Relaxed surfaces of MoPt2Si3 (Pmc21)

Miller indices refer to the conventional cell with roughly a = 3.5 Å, b = 9.2 Å, c = 5.5 Å. A slab's termination, or an adsorbate's site, needn't be the most stable one. Unless it was free, the lattice is the bulk crystal's, which may come from another functional.

A (120) slab with CO2H added as an adsorbate (1 C, 1 H, 6 Mo, 2 O, 12 Pt and 18 Si atoms), relaxed in RPBE with the first 21 atoms held:
40
Lattice="5.5578 0 0 0 11.6673 0 0 0 22.6908" pbc="T T F"
Si 3.881 7.147 6.353
Mo 2.747 4.985 6.712
Si 4.588 10.935 6.979
Si 4.256 3.155 7.131
Pt 5.557 5.517 7.14
Si 1.205 3.157 7.159
Pt 0.025 8.649 7.259
Pt 2.851 9.248 7.464
Pt 2.656 0.599 7.588
Si 1.804 7.014 7.843
Mo 5.485 1.251 8.139
Si 1.099 10.637 8.513
Si 3.658 5.258 8.944
Mo 2.754 2.918 9.328
Si 4.54 8.897 9.468
Pt 5.498 3.703 9.675
Si 3.659 0.579 9.755
Pt 5.43 6.641 9.987
Pt 2.652 7.153 10.204
Si 0.88 1.547 10.436
Pt 2.719 10.09 10.515
Si 1.758 4.9 10.711
Mo 5.512 10.884 10.857
Si 0.918 8.573 11.287
Si 3.835 3.131 11.682
Mo 2.664 0.862 12.057
Si 4.576 6.771 12.338
Pt 5.438 1.544 12.606
Pt 0.063 4.531 12.716
Pt 2.81 5.122 12.922
Si 3.738 10.49 12.979
Pt 2.748 8.184 13.068
Si 1.811 2.86 13.25
Si 1.149 10.872 13.192
Mo 5.456 8.825 13.509
Si 1.067 6.591 13.798
C 0.049 7.847 15.433
O 0.677 6.677 15.535
H 4.659 9.072 16.494
O 5.124 8.225 16.626

A (120) slab with CO2H added as an adsorbate (1 C, 1 H, 6 Mo, 2 O, 12 Pt and 18 Si atoms), relaxed in RPBE with the first 21 atoms held:
40
Lattice="5.5578 0 0 0 11.6673 0 0 0 22.6908" pbc="T T F"
Si 3.881 7.147 6.353
Mo 2.747 4.985 6.712
Si 4.588 10.935 6.979
Si 4.256 3.155 7.131
Pt 5.557 5.517 7.14
Si 1.205 3.157 7.159
Pt 0.025 8.649 7.259
Pt 2.851 9.248 7.464
Pt 2.656 0.599 7.588
Si 1.804 7.014 7.843
Mo 5.485 1.251 8.139
Si 1.099 10.637 8.513
Si 3.658 5.258 8.944
Mo 2.754 2.918 9.328
Si 4.54 8.897 9.468
Pt 5.498 3.703 9.675
Si 3.659 0.579 9.755
Pt 5.43 6.641 9.987
Pt 2.652 7.153 10.204
Si 0.88 1.547 10.436
Pt 2.719 10.09 10.515
Si 1.766 4.894 10.721
Mo 5.512 10.863 10.883
Si 0.925 8.555 11.311
Si 3.86 3.17 11.677
Mo 2.687 0.892 12.066
Si 4.572 6.776 12.321
Pt 5.466 1.573 12.612
Pt 0.068 4.568 12.75
Pt 2.801 5.148 12.937
Si 3.743 10.468 12.893
Pt 2.784 8.196 13.007
Si 1.164 10.929 13.148
Si 1.845 2.883 13.266
Mo 5.518 8.899 13.68
Si 1.071 6.664 13.763
C 0.603 9.146 15.636
O 4.954 9.132 15.961
H 2.437 9.202 16.063
O 1.577 9.254 16.531

A (120) slab with CO2H added as an adsorbate (1 C, 1 H, 6 Mo, 2 O, 12 Pt and 18 Si atoms), relaxed in RPBE with the first 21 atoms held:
40
Lattice="5.5578 0 0 0 11.6673 0 0 0 22.6908" pbc="T T F"
Si 3.881 7.147 6.353
Mo 2.747 4.985 6.712
Si 4.588 10.935 6.979
Si 4.256 3.155 7.131
Pt 5.557 5.517 7.14
Si 1.205 3.157 7.159
Pt 0.025 8.649 7.259
Pt 2.851 9.248 7.464
Pt 2.656 0.599 7.588
Si 1.804 7.014 7.843
Mo 5.485 1.251 8.139
Si 1.099 10.637 8.513
Si 3.658 5.258 8.944
Mo 2.754 2.918 9.328
Si 4.54 8.897 9.468
Pt 5.498 3.703 9.675
Si 3.659 0.579 9.755
Pt 5.43 6.641 9.987
Pt 2.652 7.153 10.204
Si 0.88 1.547 10.436
Pt 2.719 10.09 10.515
Si 1.767 4.898 10.714
Mo 5.5 10.878 10.867
Si 0.924 8.578 11.299
Si 3.839 3.154 11.675
Mo 2.667 0.872 12.073
Si 4.603 6.772 12.315
Pt 5.452 1.577 12.606
Pt 0.084 4.542 12.743
Pt 2.838 5.124 12.925
Pt 2.785 8.189 13.021
Si 3.713 10.487 13.009
Si 1.045 10.98 13.181
Si 1.843 2.868 13.279
Mo 5.481 8.868 13.562
Si 1.101 6.588 13.803
C 0.334 7.207 15.446
O 0.406 8.484 15.63
O 5.132 6.465 16.274
H 4.66 7.078 16.879

A (120) slab with CO2H added as an adsorbate (1 C, 1 H, 6 Mo, 2 O, 12 Pt and 18 Si atoms), relaxed in RPBE with the first 21 atoms held:
40
Lattice="5.5578 0 0 0 11.6673 0 0 0 22.6908" pbc="T T F"
Si 3.881 7.147 6.353
Mo 2.747 4.985 6.712
Si 4.588 10.935 6.979
Si 4.256 3.155 7.131
Pt 5.557 5.517 7.14
Si 1.205 3.157 7.159
Pt 0.025 8.649 7.259
Pt 2.851 9.248 7.464
Pt 2.656 0.599 7.588
Si 1.804 7.014 7.843
Mo 5.485 1.251 8.139
Si 1.099 10.637 8.513
Si 3.658 5.258 8.944
Mo 2.754 2.918 9.328
Si 4.54 8.897 9.468
Pt 5.498 3.703 9.675
Si 3.659 0.579 9.755
Pt 5.43 6.641 9.987
Pt 2.652 7.153 10.204
Si 0.88 1.547 10.436
Pt 2.719 10.09 10.515
Si 1.764 4.901 10.702
Mo 5.508 10.87 10.863
Si 0.915 8.567 11.291
Si 3.846 3.144 11.675
Mo 2.676 0.877 12.061
Si 4.587 6.796 12.35
Pt 5.449 1.55 12.603
Pt 0.084 4.542 12.682
Pt 2.832 5.146 12.902
Si 3.765 10.52 13.002
Pt 2.767 8.219 13.074
Si 1.825 2.876 13.249
Si 1.154 10.9 13.161
Mo 5.484 8.865 13.54
Si 1.088 6.6 13.787
O 0.882 6.389 15.577
O 5.523 8.466 15.705
C 0.383 7.403 16.226
H 0.341 7.282 17.32

A (120) slab (6 Mo, 12 Pt and 18 Si atoms), relaxed in RPBE with the first 21 atoms held:
36
Lattice="5.5578 0 0 0 11.6673 0 0 0 22.6908" pbc="T T F"
Si 3.881 7.147 6.353
Mo 2.747 4.985 6.712
Si 4.588 10.935 6.979
Si 4.256 3.155 7.131
Pt 5.557 5.517 7.14
Si 1.205 3.157 7.159
Pt 0.025 8.649 7.259
Pt 2.851 9.248 7.464
Pt 2.656 0.599 7.588
Si 1.804 7.014 7.843
Mo 5.485 1.251 8.139
Si 1.099 10.637 8.513
Si 3.658 5.258 8.944
Mo 2.754 2.918 9.328
Si 4.54 8.897 9.468
Pt 5.498 3.703 9.675
Si 3.659 0.579 9.755
Pt 5.43 6.641 9.987
Pt 2.652 7.153 10.204
Si 0.88 1.547 10.436
Pt 2.719 10.09 10.515
Si 1.76 4.896 10.723
Mo 5.532 10.874 10.864
Si 0.883 8.537 11.254
Si 3.875 3.153 11.679
Mo 2.704 0.873 12.053
Si 4.582 6.773 12.347
Pt 5.438 1.529 12.602
Pt 0.07 4.541 12.729
Pt 2.802 5.142 12.933
Si 3.939 10.588 13.003
Pt 2.78 8.261 13.056
Si 1.434 10.672 13.082
Si 1.813 2.856 13.218
Mo 5.529 8.806 13.484
Si 1.094 6.639 13.837
